Relaxed crystal structures

Rh2Sb (Pnma), relaxed in PBE:
{"group": "Pnma", "cell": {"a": 5.814, "b": 4.218, "c": 8.037}, "sites": [["Rh", "4c", 0.0396, 0.25, 0.2007], ["Rh", "4c", 0.1596, 0.25, 0.5692], ["Sb", "4c", 0.2148, 0.25, 0.8925]]}

ReFeB (Pnma), relaxed in PBE:
{"group": "Pnma", "cell": {"a": 5.687, "b": 3.235, "c": 6.538}, "sites": [["Re", "4c", 0.0285, 0.25, 0.673], ["Fe", "4c", 0.1454, 0.25, 0.0543], ["B", "4c", 0.7723, 0.25, 0.1271]]}

WIrB (Pnma), relaxed in PBE:
{"group": "Pnma", "cell": {"a": 6.513, "b": 3.3, "c": 6.825}, "sites": [["W", "4c", 0.0269, 0.25, 0.665], ["Ir", "4c", 0.1638, 0.25, 0.0437], ["B", "4c", 0.7394, 0.25, 0.1359]]}

TaIrSi (Pnma), no spin, relaxed in PBE:
{"group": "Pnma", "cell": {"a": 6.426, "b": 3.808, "c": 7.32}, "sites": [["Ta", "4c", 0.0243, 0.25, 0.6718], ["Ir", "4c", 0.1454, 0.25, 0.0648], ["Si", "4c", 0.7677, 0.25, 0.1243]]}

WBeB (Pnma), relaxed in PBE:
{"group": "Pnma", "cell": {"a": 5.487, "b": 3.164, "c": 6.611}, "sites": [["W", "4c", 0.0212, 0.25, 0.6776], ["Be", "4c", 0.142, 0.25, 0.0563], ["B", "4c", 0.7717, 0.25, 0.1251]]}

TaBeB (Pnma), relaxed in PBE:
{"group": "Pnma", "cell": {"a": 5.671, "b": 3.266, "c": 6.618}, "sites": [["Ta", "4c", 0.013, 0.25, 0.6781], ["Be", "4c", 0.1529, 0.25, 0.0588], ["B", "4c", 0.7858, 0.25, 0.1057]]}

WBeB (P-6m2), no spin, relaxed in PBE:
{"group": "P-6m2", "cell": {"a": 3.228, "c": 3.109}, "sites": [["W", "1a", 0, 0, 0], ["Be", "1d", "1/3", "2/3", 0.5], ["B", "1f", "2/3", "1/3", 0.5]]}

ReBeB (Pnma), relaxed in PBE:
{"group": "Pnma", "cell": {"a": 5.562, "b": 3.026, "c": 6.557}, "sites": [["Re", "4c", 0.058, 0.25, 0.6831], ["Be", "4c", 0.1322, 0.25, 0.0587], ["B", "4c", 0.7475, 0.25, 0.1208]]}
